Relaxed structures from a DFT study of the etch step *AlF + *N + HF(g) + H2O(g) → *AlF-F + *N-H + H2O(g) (HF splitting its H-F bond over AlF and N, with H2O as the proton's relay) on AlN(10-10), with one F on each top Al and one H on each top N

They can include metastable forms, forms that only their symmetry keeps from distorting, and reference structures, such as a clean host or a free molecule. Many lattices were held, and may come from another functional. Learned potentials proposed many of the starting structures, and made any amorphous part.

A slab (48 Al, 13 F, 15 H, 48 N and 1 O atoms), relaxed in r2SCAN+rVV10 with the first 60 atoms held:
125
Lattice="10.556 0 0 -4.6852 8.7729 0 0 0 27.5" pbc="T T F"
F 1.662 0.183 6
F 4.399 1.645 6
F 7.137 3.107 6
F -0.681 4.57 6
F 2.057 6.031 6
F 4.794 7.494 6
H 8.136 1.237 6.637
H 0.318 2.699 6.636
H 3.056 4.161 6.636
H 5.794 5.623 6.637
H -2.025 7.085 6.637
H 0.713 8.548 6.637
Al 1.38 0.71 7.552
N 8.307 0.917 7.597
Al 4.118 2.172 7.552
N 0.489 2.379 7.597
Al 6.856 3.635 7.552
N 3.227 3.841 7.597
Al -0.963 5.097 7.552
N 5.964 5.304 7.597
Al 1.775 6.559 7.552
N -1.854 6.766 7.597
Al 4.513 8.021 7.552
N 0.884 8.228 7.597
Al 6.636 0.751 8.45
N 3.015 0.944 8.467
Al -1.182 2.213 8.45
N 5.753 2.406 8.467
Al 1.556 3.675 8.45
N -2.065 3.868 8.467
Al 4.294 5.137 8.45
N 0.672 5.33 8.467
Al -3.524 6.599 8.45
N 3.41 6.792 8.467
Al -0.787 8.061 8.45
N -4.408 8.254 8.467
N 6.924 0.213 10.236
N -0.894 1.675 10.236
N 1.843 3.137 10.236
N 4.581 4.599 10.236
N -3.237 6.062 10.236
N -0.499 7.524 10.236
Al 0 0 10.25
Al 2.738 1.462 10.25
Al 5.476 2.924 10.25
Al -2.342 4.386 10.25
Al 0.395 5.848 10.25
Al 3.133 7.311 10.25
Al 5.278 0.001 11.14
Al 8.015 1.463 11.14
Al 0.197 2.925 11.14
Al 2.935 4.387 11.14
Al 5.673 5.849 11.14
Al -2.145 7.311 11.14
N 1.646 0.213 11.15
N 4.383 1.675 11.15
N 7.121 3.137 11.151
N -0.697 4.6 11.15
N 2.041 6.062 11.15
N 4.779 7.524 11.15
Al 1.374 0.73 12.938
N 8.289 0.938 12.927
Al 4.106 2.201 12.935
N 0.483 2.407 12.927
Al 6.841 3.659 12.932
N 3.22 3.879 12.937
Al -0.975 5.123 12.932
N 5.952 5.332 12.931
Al 1.759 6.585 12.935
N -1.87 6.792 12.931
Al 4.502 8.037 12.937
N 0.856 8.255 12.937
Al 6.636 0.736 13.823
N 3.019 0.949 13.834
Al -1.167 2.186 13.81
N 5.749 2.417 13.84
Al 1.57 3.668 13.824
N -2.059 3.856 13.815
N 0.666 5.34 13.84
Al -3.507 6.568 13.843
N 3.404 6.792 13.833
N -4.403 8.245 13.833
Al 4.318 5.13 13.855
Al -0.793 8.037 13.856
Al -0.005 0.01 15.605
N 6.905 0.206 15.603
Al 2.745 1.497 15.607
N -0.887 1.662 15.593
Al 5.465 2.983 15.618
N 1.86 3.149 15.604
Al -2.344 4.391 15.583
Al 0.353 5.891 15.618
N -3.218 6.026 15.614
Al 3.1 7.325 15.606
N 4.608 4.653 15.659
N -0.558 7.531 15.66
N 7.158 3.087 16.433
N -0.675 4.542 16.433
N 1.668 0.24 16.46
Al 8.032 1.421 16.488
N 4.406 1.68 16.471
Al 0.224 2.89 16.489
Al 2.949 4.391 16.517
N 2.026 6.046 16.471
N 4.743 7.521 16.459
Al 0.582 8.765 16.518
Al 5.755 5.915 16.672
Al -2.245 7.279 16.674
H 1.429 0.569 17.403
H 4.222 1.996 17.431
H 6.964 3.359 17.398
H -0.793 4.854 17.398
H 1.865 6.374 17.43
H 4.603 7.903 17.402
F 6.815 7.001 17.864
F 8.291 1.004 18.089
F 0.427 2.442 18.089
F 3.141 3.891 18.102
F 5.792 4.876 18.124
F -1.407 6.665 18.126
F 0.894 8.328 18.103
H 6.83 5.167 19.025
H -2.234 5.962 19.029
O 7.69 5.351 19.599
H 8.131 4.525 19.842

A slab (48 Al, 13 F, 15 H, 48 N and 1 O atoms), relaxed in r2SCAN+rVV10 with the first 60 atoms held:
125
Lattice="10.556 0 0 -4.6852 8.7729 0 0 0 27.5" pbc="T T F"
F 1.662 0.183 6
F 4.399 1.645 6
F 7.137 3.107 6
F -0.681 4.57 6
F 2.057 6.031 6
F 4.794 7.494 6
H 8.136 1.237 6.637
H 0.318 2.699 6.636
H 3.056 4.161 6.636
H 5.794 5.623 6.637
H -2.025 7.085 6.637
H 0.713 8.548 6.637
Al 1.38 0.71 7.552
N 8.307 0.917 7.597
Al 4.118 2.172 7.552
N 0.489 2.379 7.597
Al 6.856 3.635 7.552
N 3.227 3.841 7.597
Al -0.963 5.097 7.552
N 5.964 5.304 7.597
Al 1.775 6.559 7.552
N -1.854 6.766 7.597
Al 4.513 8.021 7.552
N 0.884 8.228 7.597
Al 6.636 0.751 8.45
N 3.015 0.944 8.467
Al -1.182 2.213 8.45
N 5.753 2.406 8.467
Al 1.556 3.675 8.45
N -2.065 3.868 8.467
Al 4.294 5.137 8.45
N 0.672 5.33 8.467
Al -3.524 6.599 8.45
N 3.41 6.792 8.467
Al -0.787 8.061 8.45
N -4.408 8.254 8.467
N 6.924 0.213 10.236
N -0.894 1.675 10.236
N 1.843 3.137 10.236
N 4.581 4.599 10.236
N -3.237 6.062 10.236
N -0.499 7.524 10.236
Al 0 0 10.25
Al 2.738 1.462 10.25
Al 5.476 2.924 10.25
Al -2.342 4.386 10.25
Al 0.395 5.848 10.25
Al 3.133 7.311 10.25
Al 5.278 0.001 11.14
Al 8.015 1.463 11.14
Al 0.197 2.925 11.14
Al 2.935 4.387 11.14
Al 5.673 5.849 11.14
Al -2.145 7.311 11.14
N 1.646 0.213 11.15
N 4.383 1.675 11.15
N 7.121 3.137 11.151
N -0.697 4.6 11.15
N 2.041 6.062 11.15
N 4.779 7.524 11.15
Al 1.374 0.729 12.938
N 8.289 0.938 12.927
Al 4.106 2.2 12.936
N 0.483 2.407 12.927
Al 6.841 3.659 12.932
N 3.22 3.879 12.937
Al -0.974 5.123 12.932
N 5.952 5.332 12.931
Al 1.759 6.585 12.936
N -1.87 6.792 12.931
Al 4.502 8.037 12.938
N 0.857 8.255 12.937
Al 6.636 0.736 13.824
N 3.019 0.949 13.833
Al -1.166 2.186 13.811
N 5.748 2.417 13.84
Al 1.57 3.667 13.824
N -2.058 3.856 13.815
N 0.666 5.34 13.84
Al -3.507 6.568 13.843
N 3.404 6.792 13.833
N -4.402 8.245 13.833
Al 4.318 5.13 13.855
Al -0.792 8.037 13.856
Al -0.005 0.01 15.605
N 6.906 0.206 15.604
Al 2.745 1.497 15.607
N -0.886 1.662 15.593
Al 5.465 2.983 15.617
N 1.86 3.149 15.604
Al -2.344 4.391 15.583
Al 0.354 5.891 15.617
N -3.217 6.026 15.613
Al 3.101 7.325 15.606
N 4.608 4.653 15.659
N -0.557 7.532 15.659
N 7.158 3.087 16.432
N -0.674 4.542 16.432
N 1.668 0.24 16.461
Al 8.032 1.421 16.489
N 4.406 1.679 16.471
Al 0.224 2.889 16.489
Al 2.949 4.391 16.517
N 2.026 6.045 16.471
N 4.745 7.521 16.461
Al 0.583 8.765 16.517
Al 5.756 5.914 16.674
Al -2.244 7.279 16.674
H 1.429 0.569 17.404
H 4.223 1.995 17.43
H 6.961 3.358 17.397
H -0.79 4.855 17.397
H 1.866 6.373 17.43
H 4.605 7.902 17.404
F -3.736 6.996 17.866
F 8.292 1.009 18.091
F 0.424 2.445 18.091
F 3.139 3.888 18.102
F 5.796 4.872 18.123
F -1.399 6.667 18.123
F 0.896 8.328 18.102
H 6.848 5.147 19.013
H -2.212 5.946 19.014
O -2.839 5.319 19.576
H -2.395 4.489 19.801

A slab (48 Al, 13 F, 15 H, 48 N and 1 O atoms), relaxed in r2SCAN+rVV10 with the first 60 atoms held:
125
Lattice="10.556 0 0 -4.6852 8.7729 0 0 0 27.5" pbc="T T F"
F 1.662 0.183 6
F 4.399 1.645 6
F 7.137 3.107 6
F -0.681 4.57 6
F 2.057 6.031 6
F 4.794 7.494 6
H 8.136 1.237 6.637
H 0.318 2.699 6.636
H 3.056 4.161 6.636
H 5.794 5.623 6.637
H -2.025 7.085 6.637
H 0.713 8.548 6.637
Al 1.38 0.71 7.552
N 8.307 0.917 7.597
Al 4.118 2.172 7.552
N 0.489 2.379 7.597
Al 6.856 3.635 7.552
N 3.227 3.841 7.597
Al -0.963 5.097 7.552
N 5.964 5.304 7.597
Al 1.775 6.559 7.552
N -1.854 6.766 7.597
Al 4.513 8.021 7.552
N 0.884 8.228 7.597
Al 6.636 0.751 8.45
N 3.015 0.944 8.467
Al -1.182 2.213 8.45
N 5.753 2.406 8.467
Al 1.556 3.675 8.45
N -2.065 3.868 8.467
Al 4.294 5.137 8.45
N 0.672 5.33 8.467
Al -3.524 6.599 8.45
N 3.41 6.792 8.467
Al -0.787 8.061 8.45
N -4.408 8.254 8.467
N 6.924 0.213 10.236
N -0.894 1.675 10.236
N 1.843 3.137 10.236
N 4.581 4.599 10.236
N -3.237 6.062 10.236
N -0.499 7.524 10.236
Al 0 0 10.25
Al 2.738 1.462 10.25
Al 5.476 2.924 10.25
Al -2.342 4.386 10.25
Al 0.395 5.848 10.25
Al 3.133 7.311 10.25
Al 5.278 0.001 11.14
Al 8.015 1.463 11.14
Al 0.197 2.925 11.14
Al 2.935 4.387 11.14
Al 5.673 5.849 11.14
Al -2.145 7.311 11.14
N 1.646 0.213 11.15
N 4.383 1.675 11.15
N 7.121 3.137 11.151
N -0.697 4.6 11.15
N 2.041 6.062 11.15
N 4.779 7.524 11.15
Al 1.381 0.724 12.943
N 8.292 0.931 12.918
Al 4.105 2.208 12.935
N 0.487 2.4 12.918
Al 6.832 3.655 12.928
N 3.217 3.885 12.928
Al -0.966 5.129 12.928
Al 1.754 6.59 12.935
Al 4.502 8.029 12.943
N 0.855 8.26 12.928
N 5.961 5.339 12.954
N -1.88 6.789 12.953
Al 6.632 0.747 13.817
N 3.02 0.956 13.827
Al -1.16 2.174 13.787
N 5.744 2.43 13.845
Al 1.563 3.678 13.816
N -2.052 3.845 13.773
N 0.658 5.352 13.845
N 3.398 6.795 13.826
Al 4.303 5.133 13.856
Al -3.501 6.558 13.865
Al -0.786 8.052 13.856
N -4.391 8.224 13.862
Al -0.024 0.048 15.617
N 6.897 0.22 15.576
Al 2.747 1.529 15.597
N -0.904 1.696 15.574
Al 5.456 3.002 15.642
N 1.854 3.164 15.576
Al -2.259 4.232 15.551
N 4.584 4.67 15.645
Al 0.342 5.911 15.642
Al 3.075 7.341 15.597
N -0.559 7.562 15.645
N -3.172 5.941 15.727
N 1.645 0.296 16.449
N 7.149 3.07 16.435
N -0.655 4.541 16.435
N 4.712 7.57 16.449
Al 5.276 0.014 16.523
Al 8.02 1.407 16.499
N 4.396 1.691 16.475
Al 0.243 2.892 16.498
Al 2.926 4.396 16.522
N 2.022 6.061 16.474
H -2.995 5.612 16.702
Al 5.591 5.947 16.773
Al -2.18 7.436 16.773
H 1.4 0.652 17.385
H 4.206 2.01 17.434
H 7.081 3.393 17.405
H -0.886 4.777 17.405
H 1.864 6.395 17.434
H 4.553 7.971 17.385
F -3.738 7.003 17.817
F 8.361 0.918 18.051
F 0.46 2.338 18.052
F 3.011 3.791 18.07
F 5.445 4.962 18.142
F -1.279 7.01 18.142
F 1.048 8.38 18.07
O -2.523 4.728 18.722
H 7.11 4.832 19.005
H -2.097 5.553 19.005

A slab (48 Al, 13 F, 15 H, 48 N and 1 O atoms), relaxed in r2SCAN+rVV10 with the first 60 atoms held:
125
Lattice="10.556 0 0 -4.6852 8.7729 0 0 0 27.5" pbc="T T F"
F 1.662 0.183 6
F 4.399 1.645 6
F 7.137 3.107 6
F -0.681 4.57 6
F 2.057 6.031 6
F 4.794 7.494 6
H 8.136 1.237 6.637
H 0.318 2.699 6.636
H 3.056 4.161 6.636
H 5.794 5.623 6.637
H -2.025 7.085 6.637
H 0.713 8.548 6.637
Al 1.38 0.71 7.552
N 8.307 0.917 7.597
Al 4.118 2.172 7.552
N 0.489 2.379 7.597
Al 6.856 3.635 7.552
N 3.227 3.841 7.597
Al -0.963 5.097 7.552
N 5.964 5.304 7.597
Al 1.775 6.559 7.552
N -1.854 6.766 7.597
Al 4.513 8.021 7.552
N 0.884 8.228 7.597
Al 6.636 0.751 8.45
N 3.015 0.944 8.467
Al -1.182 2.213 8.45
N 5.753 2.406 8.467
Al 1.556 3.675 8.45
N -2.065 3.868 8.467
Al 4.294 5.137 8.45
N 0.672 5.33 8.467
Al -3.524 6.599 8.45
N 3.41 6.792 8.467
Al -0.787 8.061 8.45
N -4.408 8.254 8.467
N 6.924 0.213 10.236
N -0.894 1.675 10.236
N 1.843 3.137 10.236
N 4.581 4.599 10.236
N -3.237 6.062 10.236
N -0.499 7.524 10.236
Al 0 0 10.25
Al 2.738 1.462 10.25
Al 5.476 2.924 10.25
Al -2.342 4.386 10.25
Al 0.395 5.848 10.25
Al 3.133 7.311 10.25
Al 5.278 0.001 11.14
Al 8.015 1.463 11.14
Al 0.197 2.925 11.14
Al 2.935 4.387 11.14
Al 5.673 5.849 11.14
Al -2.145 7.311 11.14
N 1.646 0.213 11.15
N 4.383 1.675 11.15
N 7.121 3.137 11.151
N -0.697 4.6 11.15
N 2.041 6.062 11.15
N 4.779 7.524 11.15
Al 1.371 0.733 12.937
N 8.291 0.944 12.928
Al 4.109 2.196 12.939
N 0.476 2.407 12.929
Al 6.843 3.656 12.94
N 3.213 3.869 12.931
Al -0.974 5.119 12.939
N 5.949 5.329 12.927
Al 1.764 6.581 12.939
N -1.866 6.794 12.929
Al 4.499 8.043 12.935
N 0.871 8.256 12.931
Al 6.646 0.735 13.831
N 3.018 0.947 13.835
Al -1.172 2.195 13.822
N 5.753 2.409 13.848
Al 1.568 3.654 13.831
N -2.066 3.868 13.838
Al 4.305 5.119 13.83
N 0.673 5.329 13.839
Al -3.515 6.581 13.821
N 3.409 6.794 13.841
Al -0.775 8.045 13.829
N 6.145 8.254 13.827
Al 10.544 0.02 15.607
N 6.926 0.221 15.618
Al 2.735 1.479 15.624
N -0.895 1.677 15.606
Al 5.464 2.943 15.636
N 1.845 3.135 15.62
Al -2.355 4.408 15.619
N 4.584 4.6 15.614
Al 0.385 5.872 15.62
N 7.317 6.058 15.601
Al 3.118 7.335 15.623
N -0.496 7.525 15.613
N 1.657 0.18 16.425
Al 8.032 1.447 16.525
N 4.399 1.65 16.484
Al 0.203 2.91 16.515
N 7.138 3.114 16.486
Al 2.947 4.373 16.526
N -0.684 4.577 16.466
Al 5.685 5.838 16.517
N 2.054 6.037 16.467
Al -2.139 7.294 16.513
N 4.79 7.502 16.463
Al 0.601 8.755 16.533
H 1.516 0.458 17.401
H 6.968 3.44 17.445
H -0.857 4.898 17.427
H 1.88 6.361 17.427
H 4.659 7.822 17.429
H 4.188 1.924 17.454
F 8.36 0.96 18.096
F 0.386 2.432 18.106
F 3.213 3.904 18.098
F 5.953 5.362 18.094
F -1.882 6.738 18.065
F 0.949 8.207 18.068
F 2.906 0.873 19.014
O -4.179 8.76 19.241
H 2.057 0.543 19.299
H -0.136 0.712 19.275
H 6.089 8.07 19.849

A slab (48 Al, 13 F, 15 H, 48 N and 1 O atoms), relaxed in r2SCAN+rVV10 with the first 60 atoms held:
125
Lattice="10.556 0 0 -4.6852 8.7729 0 0 0 27.5" pbc="T T F"
F 1.662 0.183 6
F 4.399 1.645 6
F 7.137 3.107 6
F -0.681 4.57 6
F 2.057 6.031 6
F 4.794 7.494 6
H 8.136 1.237 6.637
H 0.318 2.699 6.636
H 3.056 4.161 6.636
H 5.794 5.623 6.637
H -2.025 7.085 6.637
H 0.713 8.548 6.637
Al 1.38 0.71 7.552
N 8.307 0.917 7.597
Al 4.118 2.172 7.552
N 0.489 2.379 7.597
Al 6.856 3.635 7.552
N 3.227 3.841 7.597
Al -0.963 5.097 7.552
N 5.964 5.304 7.597
Al 1.775 6.559 7.552
N -1.854 6.766 7.597
Al 4.513 8.021 7.552
N 0.884 8.228 7.597
Al 6.636 0.751 8.45
N 3.015 0.944 8.467
Al -1.182 2.213 8.45
N 5.753 2.406 8.467
Al 1.556 3.675 8.45
N -2.065 3.868 8.467
Al 4.294 5.137 8.45
N 0.672 5.33 8.467
Al -3.524 6.599 8.45
N 3.41 6.792 8.467
Al -0.787 8.061 8.45
N -4.408 8.254 8.467
N 6.924 0.213 10.236
N -0.894 1.675 10.236
N 1.843 3.137 10.236
N 4.581 4.599 10.236
N -3.237 6.062 10.236
N -0.499 7.524 10.236
Al 0 0 10.25
Al 2.738 1.462 10.25
Al 5.476 2.924 10.25
Al -2.342 4.386 10.25
Al 0.395 5.848 10.25
Al 3.133 7.311 10.25
Al 5.278 0.001 11.14
Al 8.015 1.463 11.14
Al 0.197 2.925 11.14
Al 2.935 4.387 11.14
Al 5.673 5.849 11.14
Al -2.145 7.311 11.14
N 1.646 0.213 11.15
N 4.383 1.675 11.15
N 7.121 3.137 11.151
N -0.697 4.6 11.15
N 2.041 6.062 11.15
N 4.779 7.524 11.15
Al 1.369 0.733 12.94
N 8.293 0.944 12.929
Al 4.106 2.194 12.939
N 0.475 2.407 12.929
Al 6.844 3.656 12.938
N 3.213 3.869 12.927
Al -0.974 5.119 12.938
N 5.951 5.331 12.929
Al 1.764 6.582 12.938
N -1.869 6.793 12.929
Al 4.501 8.043 12.94
N 0.869 8.255 12.927
Al 6.646 0.732 13.826
N 3.015 0.946 13.842
Al -1.169 2.191 13.83
N 5.752 2.406 13.838
Al 1.568 3.657 13.825
N -2.065 3.867 13.837
Al 4.303 5.121 13.825
N 0.673 5.331 13.837
Al -3.516 6.583 13.826
N 3.408 6.794 13.842
Al -0.777 8.044 13.825
N -4.409 8.256 13.838
Al -0.008 0.014 15.629
N 6.92 0.212 15.608
Al 2.727 1.484 15.629
N -0.892 1.671 15.617
Al 5.463 2.945 15.619
N 1.848 3.14 15.607
Al -2.354 4.407 15.615
N 4.582 4.601 15.608
Al 0.386 5.87 15.619
N -3.237 6.061 15.614
Al 3.121 7.333 15.629
N -0.5 7.524 15.607
N 1.667 0.19 16.467
Al 8.023 1.443 16.52
N 4.4 1.652 16.476
Al 0.212 2.907 16.52
N 7.135 3.114 16.46
Al 2.946 4.37 16.52
N -0.685 4.575 16.46
Al 5.678 5.837 16.513
N 2.051 6.035 16.476
Al -2.137 7.3 16.512
N 4.786 7.494 16.468
Al 0.602 8.755 16.52
H 1.443 0.436 17.444
H 4.227 1.972 17.438
H 6.968 3.413 17.428
H -0.839 4.879 17.427
H 1.881 6.356 17.438
H 4.707 7.818 17.445
F 8.222 0.968 18.097
F 0.497 2.479 18.096
F 3.263 3.869 18.077
F 5.969 5.286 18.077
F -1.838 6.752 18.076
F 0.842 8.213 18.077
F -4.447 8.335 18.83
H -4.096 7.681 19.496
H 6.569 5.857 19.887
H -2.645 6.569 19.86
O -3.517 6.607 20.283

A slab (48 Al, 13 F, 13 H and 48 N atoms), relaxed in r2SCAN+rVV10 with the first 60 atoms held:
122
Lattice="10.556 0 0 -4.6852 8.7729 0 0 0 27.5" pbc="T T F"
F 1.662 0.183 6
F 4.399 1.645 6
F 7.137 3.107 6
F -0.681 4.57 6
F 2.057 6.031 6
F 4.794 7.494 6
H 8.136 1.237 6.637
H 0.318 2.699 6.636
H 3.056 4.161 6.636
H 5.794 5.623 6.637
H -2.025 7.085 6.637
H 0.713 8.548 6.637
Al 1.38 0.71 7.552
N 8.307 0.917 7.597
Al 4.118 2.172 7.552
N 0.489 2.379 7.597
Al 6.856 3.635 7.552
N 3.227 3.841 7.597
Al -0.963 5.097 7.552
N 5.964 5.304 7.597
Al 1.775 6.559 7.552
N -1.854 6.766 7.597
Al 4.513 8.021 7.552
N 0.884 8.228 7.597
Al 6.636 0.751 8.45
N 3.015 0.944 8.467
Al -1.182 2.213 8.45
N 5.753 2.406 8.467
Al 1.556 3.675 8.45
N -2.065 3.868 8.467
Al 4.294 5.137 8.45
N 0.672 5.33 8.467
Al -3.524 6.599 8.45
N 3.41 6.792 8.467
Al -0.787 8.061 8.45
N -4.408 8.254 8.467
N 6.924 0.213 10.236
N -0.894 1.675 10.236
N 1.843 3.137 10.236
N 4.581 4.599 10.236
N -3.237 6.062 10.236
N -0.499 7.524 10.236
Al 0 0 10.25
Al 2.738 1.462 10.25
Al 5.476 2.924 10.25
Al -2.342 4.386 10.25
Al 0.395 5.848 10.25
Al 3.133 7.311 10.25
Al 5.278 0.001 11.14
Al 8.015 1.463 11.14
Al 0.197 2.925 11.14
Al 2.935 4.387 11.14
Al 5.673 5.849 11.14
Al -2.145 7.311 11.14
N 1.646 0.213 11.15
N 4.383 1.675 11.15
N 7.121 3.137 11.151
N -0.697 4.6 11.15
N 2.041 6.062 11.15
N 4.779 7.524 11.15
Al 1.359 0.724 12.942
N 8.3 0.95 12.923
Al 4.107 2.197 12.94
N 0.466 2.398 12.921
Al 6.839 3.666 12.944
N 3.214 3.863 12.918
Al -0.977 5.12 12.941
N 5.957 5.345 12.949
Al 1.767 6.577 12.926
Al 4.504 8.041 12.939
N 0.886 8.258 12.907
N -1.879 6.792 12.954
Al 6.654 0.74 13.816
N 3.011 0.937 13.841
Al -1.181 2.21 13.824
N 5.75 2.406 13.838
Al 1.572 3.635 13.81
Al 4.298 5.119 13.825
N 0.686 5.31 13.815
N 3.403 6.792 13.823
Al -0.763 8.063 13.764
N -2.078 3.895 13.861
Al 7.04 6.578 13.917
N 6.147 8.249 13.855
N -0.282 7.558 15.494
Al 10.504 0.018 15.618
N 6.953 0.222 15.586
Al 2.721 1.446 15.634
N -0.896 1.68 15.593
Al 5.459 2.955 15.626
N 1.828 3.102 15.587
N 4.538 4.584 15.588
Al 0.438 5.823 15.594
Al 3.105 7.319 15.602
Al -2.368 4.435 15.66
N 7.258 6.071 15.766
H -1.128 7.418 16.024
Al 5.366 0.027 16.541
Al 8.041 1.446 16.507
N 4.396 1.639 16.483
Al 0.197 2.906 16.503
N 7.145 3.092 16.457
Al 2.928 4.322 16.513
N -0.671 4.584 16.455
N 2.072 6.006 16.471
N 4.74 7.486 16.462
N 1.6 0.221 16.552
Al 5.568 5.773 16.676
Al -2.827 7.253 17.184
H 1.362 0.742 17.415
H 4.221 1.973 17.44
H 6.922 3.391 17.415
H -0.79 4.929 17.414
H 1.884 6.332 17.427
H 4.563 7.853 17.406
F -1.381 6.916 17.94
F 5.605 4.718 17.997
F 8.336 0.923 18.06
F 0.439 2.375 18.065
F 3.045 3.739 18.066
F 1.015 8.269 18.077
F 6.495 6.961 18.281

A slab (48 Al, 13 F, 13 H and 48 N atoms), relaxed in r2SCAN+rVV10 with the first 60 atoms held:
122
Lattice="10.556 0 0 -4.6852 8.7729 0 0 0 27.5" pbc="T T F"
F 1.662 0.183 6
F 4.399 1.645 6
F 7.137 3.107 6
F -0.681 4.57 6
F 2.057 6.031 6
F 4.794 7.494 6
H 8.136 1.237 6.637
H 0.318 2.699 6.636
H 3.056 4.161 6.636
H 5.794 5.623 6.637
H -2.025 7.085 6.637
H 0.713 8.548 6.637
Al 1.38 0.71 7.552
N 8.307 0.917 7.597
Al 4.118 2.172 7.552
N 0.489 2.379 7.597
Al 6.856 3.635 7.552
N 3.226 3.841 7.597
Al -0.962 5.097 7.552
N 5.964 5.304 7.597
Al 1.775 6.559 7.552
N -1.854 6.766 7.597
Al 4.513 8.021 7.552
N 0.884 8.228 7.597
Al 6.636 0.751 8.45
Al -1.182 2.213 8.45
Al 1.556 3.675 8.45
Al 4.294 5.137 8.45
Al -3.524 6.599 8.45
Al -0.787 8.061 8.45
N 3.015 0.944 8.467
N 5.753 2.406 8.467
N -2.066 3.868 8.467
N 0.672 5.33 8.467
N 3.41 6.792 8.467
N -4.408 8.254 8.467
Al 0 0 10.25
N 6.924 0.213 10.236
Al 2.738 1.462 10.25
N -0.894 1.675 10.236
Al 5.476 2.924 10.25
N 1.843 3.137 10.236
Al -2.342 4.386 10.25
N 4.581 4.6 10.236
Al 0.395 5.848 10.25
N -3.237 6.062 10.236
Al 3.133 7.311 10.25
N -0.5 7.524 10.236
Al 5.278 0.001 11.14
Al 8.015 1.463 11.14
Al 0.197 2.925 11.14
Al 2.935 4.387 11.14
Al 5.673 5.849 11.14
Al -2.146 7.312 11.14
N 1.646 0.213 11.15
N 4.383 1.675 11.15
N 7.121 3.137 11.151
N -0.697 4.6 11.15
N 2.041 6.062 11.15
N 4.778 7.524 11.15
Al 1.359 0.724 12.941
N 8.299 0.95 12.924
Al 4.107 2.198 12.939
N 0.465 2.398 12.921
Al 6.839 3.666 12.945
N 3.214 3.863 12.918
Al -0.977 5.12 12.941
N 5.958 5.345 12.95
Al 1.767 6.577 12.926
Al 4.504 8.041 12.939
N 0.887 8.258 12.907
N -1.879 6.792 12.954
Al 6.653 0.74 13.817
N 3.011 0.937 13.84
Al -1.181 2.21 13.824
N 5.75 2.406 13.837
Al 1.571 3.635 13.81
Al 4.298 5.119 13.825
N 0.686 5.31 13.815
N 3.403 6.792 13.823
Al -0.762 8.064 13.762
N -2.078 3.895 13.862
Al 7.041 6.579 13.918
N 6.147 8.249 13.856
N -0.285 7.559 15.493
Al 10.505 0.018 15.62
N 6.951 0.221 15.587
Al 2.72 1.447 15.633
N -0.896 1.68 15.593
Al 5.459 2.954 15.625
N 1.827 3.102 15.587
N 4.538 4.583 15.588
Al 0.435 5.824 15.594
Al 3.105 7.319 15.602
Al -2.369 4.435 15.661
N 7.259 6.073 15.768
H -1.148 7.423 15.996
Al 5.363 0.025 16.542
Al 8.04 1.445 16.508
N 4.395 1.639 16.482
Al 0.197 2.906 16.503
N 7.144 3.091 16.457
Al 2.926 4.323 16.512
N -0.671 4.583 16.456
N 2.07 6.007 16.47
N 4.739 7.486 16.462
N 1.602 0.221 16.552
Al 5.568 5.773 16.669
Al -2.824 7.253 17.191
H 1.363 0.742 17.415
H 4.219 1.974 17.439
H 6.921 3.391 17.415
H -0.791 4.929 17.414
H 1.883 6.333 17.426
H 4.564 7.85 17.407
F -1.378 6.91 17.942
F 5.613 4.728 17.996
F 8.336 0.924 18.06
F 0.44 2.374 18.064
F 3.048 3.744 18.066
F 1.014 8.271 18.079
F 6.499 6.978 18.292
